Relaxed point defects in KNaNb2Te4 (P-3m1)

Each is one defect in a periodic cell, named by the atoms that it adds and removes. Nearby atoms may have rearranged, and its site needn't be the most stable one. Unless it was free, the lattice is the bulk crystal's, which may come from another functional.

One Nb vacancy (K7Na7Nb13Te28, charge +1), relaxed in r2SCAN+rVV10:
55
Lattice="7.646 6.6216 0 -1.9115 9.9324 0 0 0 16.7067" pbc="T T T"
K 7.637 6.616 0.088
Te -0.012 2.336 2.579
Te 1.907 5.518 2.563
Te 5.639 5.458 2.62
Te 0.071 8.787 2.616
Te 1.834 12.065 2.644
Te 5.71 12.262 2.63
Te 3.926 8.802 2.658
Nb 1.894 3.403 4.395
Nb 3.73 6.539 4.398
Nb 0.089 6.606 4.384
Nb 1.971 9.842 4.388
Nb 5.806 10.07 4.375
Nb 3.695 13.232 4.376
Te -0.002 2.273 6.14
Te 5.677 5.483 6.123
Te 0.044 8.806 6.136
Te 3.935 8.808 6.115
Te 1.841 12.074 6.135
Te 5.708 12.248 6.14
Te 1.904 5.516 6.218
Na -1.909 9.93 8.276
Na 1.874 3.284 8.395
Na 3.879 6.595 8.384
Na -0.002 6.677 8.387
Na 1.92 9.859 8.361
Na 5.787 9.976 8.373
Na 3.766 13.277 8.369
Te 0.009 4.426 10.582
Te 3.814 4.406 10.579
Te 1.928 7.715 10.579
Te 5.758 7.727 10.564
Te 0.001 11.023 10.561
Te 3.826 11.036 10.563
Te 5.732 14.356 10.563
Nb 1.909 3.287 12.324
Nb -0.007 6.628 12.321
Nb 3.842 6.617 12.318
Nb -1.905 9.928 12.324
Nb 1.912 9.925 12.316
Nb 5.742 9.925 12.318
Nb 3.827 13.241 12.318
Te 0.008 4.417 14.066
Te 3.825 4.415 14.063
Te 1.921 7.719 14.063
Te 5.753 7.727 14.079
Te 0.005 11.018 14.083
Te 3.826 11.036 14.061
Te 5.729 14.353 14.079
K 1.925 3.3 16.656
K -0.004 6.618 16.665
K 3.826 6.632 16.671
K 1.941 9.886 16.69
K 5.74 9.981 16.673
K 3.775 13.228 16.68

One Nb vacancy (K7Na7Nb13Te28, charge -2, atomic moments summing to 0.8 μB), loosely relaxed in r2SCAN+rVV10:
55
Lattice="7.646 6.6216 0 -1.9115 9.9324 0 0 0 16.7067" pbc="T T T"
K 1.925 3.294 0.022
K -0.022 6.631 0.012
K 3.839 6.634 0.02
K 5.753 9.987 0.041
K 1.948 9.879 0.057
K 3.761 13.23 0.052
K 7.639 6.623 0.164
Te 1.903 5.538 2.523
Te -0.002 2.288 2.609
Te 5.673 5.483 2.63
Te 0.043 8.799 2.62
Te 3.932 8.802 2.635
Te 1.84 12.062 2.642
Te 5.706 12.245 2.619
Nb 1.899 3.461 4.368
Nb 3.709 6.546 4.373
Nb 0.097 6.563 4.373
Nb 1.994 9.828 4.373
Nb 5.768 10.073 4.371
Nb 3.712 13.205 4.374
Te 0.001 2.244 6.099
Te 5.701 5.498 6.095
Te 0.029 8.809 6.117
Te 3.929 8.8 6.124
Te 1.837 12.067 6.113
Te 5.712 12.238 6.14
Te 1.904 5.529 6.233
Na 0.002 0.002 8.176
Na 1.856 3.277 8.309
Na 3.881 6.592 8.313
Na 0.002 6.689 8.317
Na 1.921 9.846 8.274
Na 5.814 9.977 8.276
Na 3.744 13.279 8.276
Te 0.005 4.428 10.582
Te 3.814 4.406 10.58
Te 1.925 7.721 10.582
Te 5.754 7.729 10.569
Te 0.005 11.026 10.57
Te 3.827 11.034 10.563
Te 5.734 14.354 10.569
Nb 1.907 3.293 12.34
Nb -0.005 6.628 12.341
Nb 3.84 6.619 12.337
Nb -1.905 9.928 12.339
Nb 1.914 9.929 12.336
Nb 5.739 9.931 12.334
Nb 3.824 13.24 12.332
Te 0.005 4.418 14.091
Te 3.825 4.413 14.087
Te 1.922 7.722 14.089
Te 5.752 7.733 14.1
Te 0.007 11.022 14.107
Te 3.829 11.038 14.092
Te 5.725 14.352 14.102

One Te vacancy (K7Na7Nb14Te27, charge -1, atomic moments summing to 0.8 μB), loosely relaxed in r2SCAN+rVV10:
55
Lattice="7.646 6.6216 0 -1.9115 9.9324 0 0 0 16.7067" pbc="T T T"
K 0 0.001 0.03
K 1.922 3.315 0.035
K -0.01 6.633 0.045
K 3.832 6.623 0.025
K 1.917 9.923 0.047
K 5.746 9.927 0.035
K 3.837 13.223 0.041
Te 0.037 2.198 2.637
Te 5.721 5.484 2.632
Te 1.918 5.552 2.623
Te -0.014 8.849 2.648
Te 3.859 8.838 2.652
Te 1.907 12.143 2.651
Te 5.732 12.1 2.674
Nb 1.879 3.364 4.358
Nb -0.004 6.638 4.399
Nb 3.834 6.624 4.399
Nb 7.553 6.667 4.365
Nb 5.831 9.845 4.4
Nb 1.932 9.934 4.408
Nb 3.812 13.239 4.414
Te -0.044 8.898 6.136
Te 1.877 5.527 6.159
Te 5.726 5.539 6.181
Te 3.882 8.806 6.169
Te 1.839 12.142 6.156
Te 5.769 12.076 6.151
Na -0.016 0.094 8.244
Na 1.815 3.284 8.226
Na 3.794 6.597 8.341
Na -0.017 6.662 8.316
Na 1.932 9.916 8.315
Na 5.811 9.877 8.255
Na 3.823 13.222 8.299
Te 0.003 4.402 10.553
Te 3.819 4.397 10.555
Te 1.91 7.722 10.566
Te 5.746 7.723 10.555
Te -0.002 11.041 10.55
Te 3.834 11.028 10.556
Te 5.73 14.354 10.555
Nb 1.91 3.302 12.324
Nb -0.007 6.61 12.318
Nb 3.827 6.607 12.316
Nb -1.905 9.928 12.321
Nb 1.911 9.928 12.318
Nb 5.738 9.923 12.323
Nb 3.825 13.234 12.319
Te 0.003 4.411 14.083
Te 3.83 4.407 14.081
Te 1.914 7.719 14.075
Te 5.739 7.718 14.077
Te 0.007 11.032 14.083
Te 3.825 11.03 14.079
Te 5.737 14.343 14.08

One interstitial Nb atom (K7Na7Nb15Te28, charge +1), relaxed in r2SCAN+rVV10:
57
Lattice="7.646 6.6216 0 -1.9115 9.9324 0 0 0 16.7067" pbc="T T T"
Te 5.595 5.413 2.489
Te 1.929 5.727 2.491
Te 4.017 8.772 2.492
Te 0.03 2.262 2.638
Te -0.04 8.824 2.635
Te 1.97 12.124 2.644
Te 5.772 12.16 2.615
Nb 1.977 3.772 4.371
Nb 7.235 6.476 4.37
Nb 0.049 6.615 4.375
Nb 3.866 6.64 4.375
Nb 2.294 9.696 4.373
Nb 5.738 9.956 4.376
Nb 0.02 11.049 4.364
Nb 3.872 13.274 4.376
Te 0.036 2.255 6.107
Te -0.033 8.83 6.111
Te 1.964 12.121 6.101
Te 5.774 12.159 6.143
Te 5.605 5.419 6.267
Te 1.93 5.72 6.262
Te 4.013 8.771 6.265
Na -0.004 0.018 8.375
Na 1.954 3.339 8.371
Na -0.023 6.669 8.44
Na 1.927 9.92 8.368
Na 5.812 9.976 8.442
Na 3.832 13.19 8.435
Na 3.846 6.637 8.51
Te 0.039 4.434 10.574
Te 3.844 4.412 10.577
Te 1.926 7.748 10.578
Te 5.776 7.743 10.578
Te 0.025 11.049 10.559
Te 3.844 11.032 10.572
Te 5.744 14.364 10.573
Nb 1.936 3.308 12.326
Nb 0.012 6.637 12.325
Nb 3.847 6.628 12.321
Nb -1.876 9.944 12.326
Nb 1.922 9.946 12.327
Nb 5.768 9.946 12.324
Nb 3.842 13.237 12.325
Te 0.041 4.435 14.07
Te 3.848 4.417 14.066
Te 1.929 7.742 14.063
Te 5.771 7.743 14.062
Te 0.025 11.05 14.091
Te 3.847 11.028 14.071
Te 5.743 14.365 14.071
K 3.85 6.637 16.556
K -0.023 6.671 16.624
K 5.817 9.972 16.622
K 3.842 13.186 16.626
K 1.963 3.34 16.694
K 7.635 6.644 16.688
K 1.929 9.909 16.699

One interstitial Nb atom (K7Na7Nb15Te28, charge +3, atomic moments summing to 1.6 μB), loosely relaxed in r2SCAN+rVV10:
57
Lattice="7.646 6.6216 0 -1.9115 9.9324 0 0 0 16.7067" pbc="T T T"
K 1.946 3.285 0.022
K -0.003 6.615 0.039
K 3.796 6.622 0.04
K -1.895 9.904 0.036
K 1.913 9.977 0.024
K 5.748 9.955 0.038
K 3.78 13.224 0.023
Te 0.031 2.218 2.611
Te 1.903 5.481 2.619
Te 5.723 5.481 2.612
Te 0.026 8.847 2.62
Te 3.79 8.853 2.614
Te 5.694 12.161 2.618
Te 1.904 12.142 2.702
Nb -0.006 6.628 4.336
Nb 3.819 6.629 4.332
Nb 7.638 6.619 4.331
Nb 5.736 9.934 4.329
Nb 1.936 3.308 4.433
Nb 1.903 9.968 4.431
Nb 3.796 13.227 4.435
Te -0.039 2.174 6.071
Te 1.911 5.583 6.09
Te 5.72 5.561 6.077
Te -0.06 8.8 6.09
Te 3.862 8.815 6.075
Te 5.785 12.099 6.088
Te 1.905 12.142 6.378
Na 1.526 3.536 8.128
Na 1.908 9.486 8.132
Na 4.214 13.463 8.133
Na 3.856 6.645 8.217
Na 7.617 6.641 8.218
Na 5.735 9.889 8.221
Na -0.001 6.62 8.3
Nb 1.911 12.146 9.555
Te 0.009 4.42 10.558
Te 3.837 4.639 10.556
Te 1.906 7.72 10.555
Te 5.744 7.718 10.552
Te -0.183 10.918 10.564
Te 4.012 10.926 10.566
Te 5.749 14.338 10.563
Nb 1.958 3.294 12.235
Nb 3.788 13.221 12.246
Nb 0.008 6.612 12.316
Nb 7.566 6.572 12.347
Nb 3.832 6.709 12.344
Nb 5.803 9.869 12.337
Nb 1.918 9.954 12.252
Te 0.058 4.402 14.048
Te 3.826 4.416 14.035
Te 0.01 11.033 14.029
Te 3.825 11.031 14.034
Te 5.738 7.718 14.137
Te 1.89 7.767 14.065
Te 5.712 14.291 14.061

One interstitial Nb atom (K7Na7Nb15Te28, charge -1), relaxed in r2SCAN+rVV10:
57
Lattice="7.646 6.6216 0 -1.9115 9.9324 0 0 0 16.7067" pbc="T T T"
K 0.081 6.721 0.072
K 1.956 3.275 0.193
Te 3.83 8.71 2.371
Te 5.688 5.407 2.521
Te -0.156 2.104 2.556
Te 1.988 5.619 2.625
Te 0.032 9.116 2.621
Te 2.147 12.098 2.615
Te 5.949 12.083 2.69
Nb 0.337 4.188 4.356
Nb 7.372 6.504 4.37
Nb 3.965 6.733 4.373
Nb 0.152 6.985 4.369
Nb 5.449 9.628 4.367
Nb 2.281 9.828 4.371
Nb 0.021 11.492 4.36
Nb 4.014 13.269 4.375
Te 1.988 5.601 6.113
Te 0.034 9.115 6.121
Te 2.132 12.105 6.128
Te 5.953 12.077 6.051
Te -0.139 2.115 6.181
Te 5.694 5.413 6.237
Te 3.838 8.719 6.382
Na 1.971 3.291 8.153
Na 0.104 6.7 8.27
Na 3.823 6.522 8.431
Na 1.952 9.995 8.388
Na 5.792 9.965 8.399
Na 3.94 13.149 8.352
Na 5.732 16.524 8.384
Te 0.08 4.409 10.562
Te 3.873 4.368 10.571
Te 1.955 7.72 10.58
Te 5.779 7.71 10.582
Te 0.038 11.045 10.566
Te 3.886 11.017 10.59
Te 5.799 14.325 10.57
Nb 1.96 3.296 12.337
Nb 0.056 6.598 12.335
Nb 3.866 6.582 12.331
Nb -1.861 9.915 12.33
Nb 1.944 9.925 12.331
Nb 5.816 9.923 12.336
Nb 3.882 13.224 12.331
Te 0.08 4.414 14.112
Te 3.878 4.367 14.093
Te 1.964 7.718 14.078
Te 5.778 7.711 14.073
Te 0.035 11.038 14.093
Te 3.881 11.016 14.067
Te 5.795 14.33 14.083
K 3.847 6.522 16.623
K 1.939 9.968 16.655
K 5.783 9.967 16.658
K 3.954 13.156 16.703
K 5.719 16.522 16.674

One interstitial Nb atom (K7Na7Nb15Te28, charge -3), relaxed in r2SCAN+rVV10:
57
Lattice="7.646 6.6216 0 -1.9115 9.9324 0 0 0 16.7067" pbc="T T T"
K 3.821 6.626 0.074
Nb 0.001 11.092 1.909
Te 0.07 8.621 2.639
Te 2.182 12.243 2.57
Te -0.229 2.3 2.696
Te 1.915 5.45 2.712
Te 5.8 5.546 2.684
Te 3.776 8.837 2.687
Te 5.741 12.155 2.66
Nb 1.877 3.182 4.435
Nb 3.852 6.632 4.437
Nb -1.801 9.971 4.422
Nb -0.029 6.561 4.47
Nb 1.847 9.934 4.464
Nb 5.661 10.011 4.478
Nb 3.917 13.265 4.492
Te -0.041 2.216 6.206
Te 1.955 5.478 6.172
Te 5.774 5.568 6.205
Te 0.007 8.79 6.218
Te 3.793 8.834 6.189
Te 1.923 12.148 6.181
Te 5.747 12.138 6.281
Na 0.011 0.01 8.34
Na 1.913 3.298 8.311
Na 0.042 6.597 8.346
Na 3.818 6.619 8.325
Na 1.905 9.95 8.323
Na 3.792 13.272 8.331
Na 5.711 9.9 8.358
Te 0.011 4.396 10.487
Te 3.801 4.415 10.495
Te 1.898 7.744 10.493
Te 5.725 7.71 10.501
Te -0.006 11.045 10.51
Te 3.801 11.034 10.487
Te 5.727 14.355 10.489
Nb 0 6.602 12.235
Nb 3.79 6.623 12.242
Nb 5.728 9.942 12.234
Nb 3.81 13.239 12.238
Nb 0.003 0.006 12.267
Nb 1.912 3.304 12.278
Nb 1.895 9.934 12.268
Te -0.034 4.421 14.007
Te 3.849 4.45 14.014
Te 1.895 7.692 14.022
Te 5.683 7.743 14.002
Te -0.009 11.034 14.035
Te 3.839 11.056 14.009
Te 5.737 14.315 13.99
K 1.913 3.553 16.511
K 7.477 6.516 16.483
K 2.055 9.86 16.528
K 3.855 13.278 16.626
K -0.005 6.608 16.671
K 5.718 9.937 16.674

One interstitial Nb atom (K7Na7Nb15Te28, charge +2, atomic moments summing to 2.4 μB), loosely relaxed in r2SCAN+rVV10:
57
Lattice="7.646 6.6216 0 -1.9115 9.9324 0 0 0 16.7067" pbc="T T T"
K 1.944 3.282 0.016
K 0.011 6.609 0.026
K 3.793 6.622 0.023
K -1.891 9.91 0.025
K 1.916 9.977 0.017
K 5.75 9.962 0.02
K 3.778 13.222 0.01
Te 0.021 2.215 2.602
Te 1.903 5.484 2.611
Te 5.72 5.482 2.604
Te 0.023 8.841 2.61
Te 3.793 8.847 2.605
Te 5.697 12.158 2.608
Te 1.904 12.136 2.694
Nb -0.008 6.624 4.33
Nb 3.816 6.629 4.328
Nb 7.635 6.615 4.325
Nb 5.733 9.936 4.324
Nb 1.928 3.308 4.418
Nb 1.902 9.955 4.42
Nb 3.801 13.228 4.423
Te -0.043 2.176 6.067
Te 1.908 5.576 6.089
Te 5.715 5.555 6.075
Te -0.063 8.797 6.086
Te 3.859 8.813 6.078
Te 5.781 12.099 6.09
Te 1.9 12.137 6.344
Na 1.525 3.525 8.137
Na 1.897 9.487 8.143
Na 3.85 6.634 8.237
Na 7.602 6.64 8.213
Na 5.729 9.888 8.25
Na 4.212 13.461 8.151
Na 0 6.624 8.316
Nb 1.907 12.139 9.518
Te -0.239 10.913 10.505
Te 0.011 4.43 10.565
Te 3.86 4.629 10.567
Te 1.915 7.72 10.562
Te 5.747 7.708 10.577
Te 4.024 10.968 10.583
Te 5.75 14.349 10.576
Nb 1.961 3.283 12.225
Nb 1.904 9.973 12.229
Nb 0.005 6.623 12.328
Nb 3.827 13.246 12.288
Nb 7.582 6.568 12.389
Nb 3.834 6.703 12.361
Nb 5.811 9.866 12.351
Te 0.073 4.398 14.047
Te 3.819 4.415 14.043
Te 0.02 11.04 14.033
Te 3.83 11.021 14.033
Te 1.888 7.789 14.064
Te 5.727 14.29 14.103
Te 5.739 7.72 14.152

One interstitial Nb atom (K7Na7Nb15Te28, charge -2, atomic moments summing to 2.1 μB), relaxed in r2SCAN+rVV10:
57
Lattice="7.646 6.6216 0 -1.9115 9.9324 0 0 0 16.7067" pbc="T T T"
K 3.834 6.61 0.024
Te 2.23 12.463 2.344
Te -0.028 8.421 2.41
Te -0.287 2.432 2.473
Te 1.923 5.546 2.604
Te 5.741 5.571 2.638
Te 3.789 8.825 2.652
Te 5.726 12.139 2.666
Nb 0.066 11.027 2.881
Nb 1.947 3.4 4.318
Nb 0.003 6.544 4.444
Nb 3.798 6.626 4.415
Nb 1.859 9.8 4.391
Nb -1.893 9.916 4.353
Nb 5.633 9.985 4.45
Nb 3.881 13.304 4.426
Te 0.013 2.226 6.075
Te 1.907 12.098 6.054
Te 1.923 5.531 6.229
Te 5.711 5.547 6.188
Te -0.048 8.766 6.157
Te 3.839 8.792 6.243
Te 5.719 12.141 6.221
Na -0.006 0.025 8.288
Na 1.935 3.277 8.27
Na 0.009 6.615 8.343
Na 1.898 9.94 8.273
Na 5.767 9.906 8.317
Na 3.763 13.237 8.286
Na 3.819 6.622 8.352
Te 0.003 4.398 10.527
Te 3.823 4.416 10.52
Te 1.921 7.73 10.517
Te 5.735 7.72 10.524
Te 0.006 11.032 10.504
Te 3.813 11.046 10.518
Te 5.743 14.35 10.516
Nb 0.01 0.009 12.272
Nb 1.926 3.29 12.277
Nb 0.031 6.615 12.275
Nb 3.823 6.624 12.285
Nb 1.9 9.923 12.278
Nb 5.709 9.915 12.279
Nb 3.824 13.261 12.278
Te -0.009 4.375 14.009
Te 3.822 4.422 14.046
Te 0 11.03 14.036
Te 3.797 11.058 14.022
Te 5.781 14.366 14.009
Te 1.926 7.724 14.057
Te 5.734 7.718 14.051
K 0.016 6.422 16.574
K 5.548 9.995 16.618
K 4.008 13.394 16.565
K 0.017 0.033 16.703
K 1.889 3.307 16.663
K 1.903 9.929 16.701

One interstitial Nb atom (K7Na7Nb15Te28, charge -4, atomic moments summing to 0.8 μB), loosely relaxed in r2SCAN+rVV10:
57
Lattice="7.646 6.6216 0 -1.9115 9.9324 0 0 0 16.7067" pbc="T T T"
K 3.839 6.626 0.151
Te -0.153 8.39 2.189
Te 2.241 12.482 2.249
Te -0.407 2.306 2.277
Te 1.904 5.439 2.7
Te 5.772 5.603 2.72
Te 3.666 8.873 2.745
Te 5.712 12.116 2.681
Nb 0.078 11.016 2.781
Nb 2.106 3.206 4.416
Nb -0.032 6.605 4.402
Nb 3.766 6.635 4.442
Nb -1.752 9.953 4.363
Nb 5.627 9.969 4.435
Nb 3.818 13.255 4.428
Nb 1.848 10.063 4.538
Te 0.023 2.23 6.092
Te 1.87 5.53 6.223
Te 5.734 5.536 6.195
Te 0.009 8.785 6.178
Te 5.732 12.149 6.197
Te 3.859 8.804 6.259
Te 1.991 12.196 6.286
Na 1.861 3.322 8.334
Na 0.002 6.623 8.347
Na 3.818 6.585 8.295
Na -1.9 9.94 8.279
Na 1.904 9.929 8.303
Na 5.768 9.917 8.318
Na 3.877 13.311 8.35
Te 1.98 7.748 10.448
Te 3.803 4.434 10.493
Te 5.741 7.674 10.484
Te -0.004 11.032 10.495
Te 3.79 11.056 10.499
Te 5.775 14.328 10.538
Te -0.044 4.408 10.553
Nb 1.938 3.295 12.269
Nb 3.817 6.634 12.274
Nb 0.19 6.688 12.268
Nb 5.62 9.829 12.26
Nb -1.892 9.94 12.269
Nb 1.9 9.897 12.266
Nb 3.759 13.269 12.265
Te -0.068 4.37 13.952
Te 0.006 11.03 14.022
Te 3.772 11.078 14.003
Te 5.813 14.314 13.964
Te 3.812 4.442 14.073
Te 1.993 7.734 14.117
Te 5.717 7.679 14.064
K 1.852 3.302 16.623
K 0.068 6.281 16.571
K 7.63 6.626 16.595
K 5.418 10.015 16.605
K 4.116 13.483 16.595
K 1.908 9.946 16.674

One interstitial Te atom (K7Na7Nb14Te29, charge +2), loosely relaxed in r2SCAN+rVV10:
57
Lattice="7.646 6.6216 0 -1.9115 9.9324 0 0 0 16.7067" pbc="T T T"
Te 5.711 12.209 2.441
Te 1.971 5.515 2.493
Te 3.85 8.834 2.479
Te 1.943 12.165 2.466
Te 0.023 2.196 2.602
Te 0.027 8.853 2.611
Te 5.841 5.587 2.671
Nb 0.005 6.489 4.226
Nb 5.663 10.065 4.21
Nb 2.015 3.333 4.252
Nb 3.815 6.679 4.281
Nb 2.041 10.014 4.251
Nb 3.816 13.21 4.272
Nb -1.762 10.012 4.529
Te -0.047 2.579 5.923
Te 0.37 8.592 5.892
Te 1.954 5.492 6.03
Te 5.661 5.479 6.003
Te 3.902 8.89 6.044
Te 1.923 12.141 6.07
Te 5.718 12.188 6.056
Te -1.147 10.309 7.64
Na 3.494 6.792 8.305
Na 3.796 12.908 8.33
Na 1.926 3.276 8.382
Na -0.069 6.672 8.377
Na 5.804 9.883 8.394
Na 1.897 9.964 8.404
Na 6.145 5.771 8.858
Te 3.847 4.418 10.532
Te 0.026 4.428 10.58
Te 1.898 7.75 10.613
Te 3.833 11.026 10.613
Te 5.705 7.838 10.658
Te -0.001 11.028 10.661
Te 5.802 14.28 10.658
Nb 1.931 3.334 12.346
Nb 3.82 6.607 12.34
Nb 0.039 6.591 12.38
Nb 1.927 9.946 12.377
Nb 5.764 9.994 12.384
Nb 3.817 13.238 12.355
Nb 5.729 16.544 12.354
Te 0.046 4.418 14.123
Te 3.834 4.423 14.086
Te 1.947 7.731 14.103
Te 5.732 7.741 14.087
Te -0.001 11.049 14.092
Te 3.833 11.064 14.123
Te 5.751 14.34 14.1
K 1.909 3.294 16.649
K 1.906 9.928 16.64
K 5.776 9.938 16.646
K 3.82 13.334 16.64
K 3.893 6.606 16.651
K 0.041 6.669 16.651
K -1.888 9.941 16.654

One interstitial Te atom (K7Na7Nb14Te29, charge -2), loosely relaxed in r2SCAN+rVV10:
57
Lattice="7.646 6.6216 0 -1.9115 9.9324 0 0 0 16.7067" pbc="T T T"
K 1.818 9.984 0.026
K 1.915 3.426 0.079
K -0.199 7.013 0.068
K 6.035 9.656 0.05
Te -1.292 10.446 0.123
K 3.463 6.902 0.193
K 3.899 12.641 0.221
Te 5.766 5.532 2.748
Te 3.875 8.93 2.747
Te 1.91 5.551 2.762
Te 0.053 8.841 2.848
Te 5.829 12.147 2.778
Te 1.903 12.182 2.77
Te 0.025 2.269 2.866
Nb 0.031 0.038 4.545
Nb 3.85 6.676 4.49
Nb 1.949 9.97 4.536
Nb 3.864 13.261 4.504
Nb 1.937 3.362 4.554
Nb 0.052 6.652 4.567
Nb 5.771 9.983 4.574
Te 5.745 5.537 6.241
Te 0.038 2.239 6.313
Te 1.974 5.562 6.282
Te 0.037 8.868 6.303
Te 3.851 8.851 6.272
Te 1.96 12.176 6.268
Te 5.76 12.187 6.293
Na 1.967 3.329 8.384
Na 0.035 6.641 8.388
Na 3.875 6.635 8.391
Na -1.909 9.933 8.385
Na 1.955 9.944 8.382
Na 5.76 9.946 8.383
Na 3.846 13.274 8.389
Te 0.024 4.409 10.485
Te 3.855 4.414 10.524
Te 1.95 7.711 10.499
Te 5.749 7.73 10.521
Te 0.034 11.031 10.475
Te 3.864 11.039 10.502
Te 5.751 14.334 10.513
Nb 1.917 3.308 12.23
Nb 0.051 6.592 12.236
Nb -1.865 9.936 12.245
Nb 1.96 9.917 12.221
Nb 3.822 6.612 12.273
Nb 5.77 9.958 12.257
Nb 3.829 13.201 12.273
Te 0.073 11.047 13.92
Te 5.811 14.286 13.936
Te 0.035 4.437 14.045
Te 3.782 4.363 14.032
Te 1.919 7.733 14.03
Te 5.739 7.775 13.956
Te 3.853 10.988 14.039
K 5.881 5.516 16.097

One interstitial Te atom (K7Na7Nb14Te29, charge -4), relaxed in r2SCAN+rVV10:
57
Lattice="7.646 6.6216 0 -1.9115 9.9324 0 0 0 16.7067" pbc="T T T"
K 3.921 6.506 0.08
K 0.039 6.655 0.069
K 5.479 10.05 0.129
K 1.738 3.308 0.2
Te 2.456 12.113 1.538
Te 1.929 5.71 2.584
Te 7.24 8.617 2.585
Te 3.559 8.827 2.612
Te -0.001 9.019 2.598
Te 5.719 5.359 2.689
Te 5.916 12.095 2.75
Te 2.794 2.564 4.072
Nb 0.438 4.074 4.324
Nb 3.865 6.719 4.412
Nb 0.126 6.939 4.421
Nb 5.377 9.753 4.413
Nb 3.738 13.012 4.405
Nb 5.694 16.394 4.441
Nb 1.837 9.897 4.606
Te 5.914 12.064 6.038
Te 5.703 5.322 6.133
Te -0.242 2.053 6.174
Te 1.961 5.583 6.157
Te 3.705 8.71 6.333
Te -0.069 8.901 6.36
Te 2.287 11.934 6.703
Na 1.886 3.233 8.116
Na 0.086 6.576 8.33
Na 5.655 9.951 8.306
Na 3.878 6.477 8.366
Na 7.565 6.63 8.388
Na 4.091 13.287 8.473
Na 1.923 9.769 8.556
Te 0.054 4.331 10.462
Te 3.894 4.348 10.56
Te 1.989 7.646 10.591
Te 5.764 7.727 10.559
Te 3.933 11.017 10.608
Te 0.065 11.057 10.562
Te 5.867 14.364 10.574
Nb 0.059 0.067 12.305
Nb 1.898 3.332 12.325
Nb 0.09 6.453 12.287
Nb 3.909 6.545 12.319
Nb 1.984 9.906 12.329
Nb 5.867 9.924 12.343
Nb 3.953 13.243 12.336
Te 1.981 7.617 14.03
Te 5.956 14.396 13.983
Te 3.875 4.363 14.086
Te 5.775 7.707 14.12
Te 3.904 11.026 14.072
Te 0.057 11.064 14.07
Te 0.04 4.375 14.175
K 4.239 13.615 16.411
K 1.872 9.677 16.478
K 0.074 0.088 16.698

One interstitial Te atom (K7Na7Nb14Te29, charge -1, atomic moments summing to 0.7 μB), relaxed in r2SCAN+rVV10:
57
Lattice="7.646 6.6216 0 -1.9115 9.9324 0 0 0 16.7067" pbc="T T T"
K 2.001 3.624 0.085
K -0.171 6.976 0.068
K 6.04 9.713 0.058
K 2.019 9.92 0.062
Te -1.018 10.652 0.055
K 3.478 6.824 0.174
K 3.832 12.743 0.167
Te 5.742 5.519 2.743
Te 3.864 8.879 2.748
Te -0.003 2.226 2.845
Te 1.869 5.56 2.771
Te 0.027 8.81 2.829
Te 5.782 12.13 2.754
Te 1.891 12.158 2.752
Nb 1.916 3.339 4.523
Nb 3.826 6.645 4.49
Nb -1.897 9.94 4.533
Nb 1.932 9.951 4.515
Nb 5.744 9.962 4.55
Nb 3.833 13.244 4.49
Nb 0.004 6.63 4.558
Te 5.725 5.516 6.239
Te 1.928 12.156 6.25
Te 0.014 2.22 6.286
Te 1.939 5.534 6.271
Te 0.021 8.849 6.286
Te 3.829 8.829 6.261
Te 5.723 12.161 6.28
Na 0 0 8.386
Na 1.948 3.306 8.383
Na 0.015 6.628 8.38
Na 3.85 6.618 8.386
Na 1.933 9.944 8.384
Na 5.745 9.937 8.38
Na 3.822 13.257 8.386
Te 0.037 4.402 10.5
Te 3.854 4.411 10.547
Te 1.941 7.713 10.508
Te 5.738 7.734 10.523
Te 0.025 11.036 10.519
Te 3.847 11.037 10.517
Te 5.748 14.329 10.514
Nb 0.047 6.587 12.245
Nb 1.929 3.329 12.278
Nb 3.822 6.618 12.284
Nb -1.906 9.921 12.255
Nb 1.953 9.899 12.255
Nb 5.771 9.968 12.259
Nb 3.841 13.208 12.286
Te 0.031 11.03 13.915
Te 5.813 14.279 13.948
Te 1.911 7.717 14.043
Te 5.72 7.801 13.965
Te 3.86 10.995 14.042
Te 0.032 4.443 14.057
Te 3.849 4.398 14.071
K 6.087 5.668 16.178

K in place of one Nb atom (K8Na7Nb13Te28, charge -2), relaxed in r2SCAN+rVV10:
56
Lattice="7.646 6.6216 0 -1.9115 9.9324 0 0 0 16.7067" pbc="T T T"
K 3.788 6.673 0.007
K 1.982 9.9 0.013
K 3.759 13.199 0.003
K 5.727 16.541 0.23
Te -0.011 2.534 2.487
Te 5.454 5.349 2.54
Te 1.905 5.524 2.549
Te 0.265 8.66 2.517
Te 3.983 8.822 2.625
Te 1.816 12.024 2.619
Te 5.688 12.287 2.595
K 0.003 0.032 4.312
Nb 1.945 3.457 4.373
Nb 0.087 6.486 4.376
Nb 3.663 6.617 4.378
Nb 2.096 9.86 4.376
Nb 5.714 10.161 4.376
Nb 3.68 13.09 4.378
Te 3.973 8.824 6.143
Te 1.816 12.034 6.147
Te -0.009 2.472 6.228
Te 5.507 5.378 6.18
Te 1.905 5.522 6.218
Te 0.215 8.693 6.205
Te 5.697 12.276 6.171
Na 5.73 16.548 8.063
Na 3.827 6.635 8.337
Na 1.969 9.867 8.321
Na 5.769 10.021 8.342
Na 3.734 13.23 8.325
Na 1.918 3.315 8.354
Na 0.009 6.615 8.361
Te 0.009 4.421 10.595
Te 3.817 4.415 10.587
Te 1.923 7.723 10.589
Te 5.76 7.721 10.563
Te -0.01 11.019 10.559
Te 3.824 11.038 10.577
Te 5.735 14.365 10.562
Nb 1.913 3.28 12.34
Nb -0.013 6.631 12.34
Nb 3.845 6.627 12.339
Nb -1.907 9.928 12.34
Nb 1.895 9.933 12.333
Nb 5.74 9.915 12.334
Nb 3.833 13.253 12.331
Te 0.01 4.409 14.079
Te 3.828 4.42 14.08
Te 1.914 7.726 14.081
Te 5.758 7.723 14.112
Te -0.007 11.016 14.116
Te 3.823 11.038 14.069
Te 5.73 14.362 14.111
K 1.981 3.32 16.701
K -0.015 6.559 16.691
K 5.72 10.012 16.693
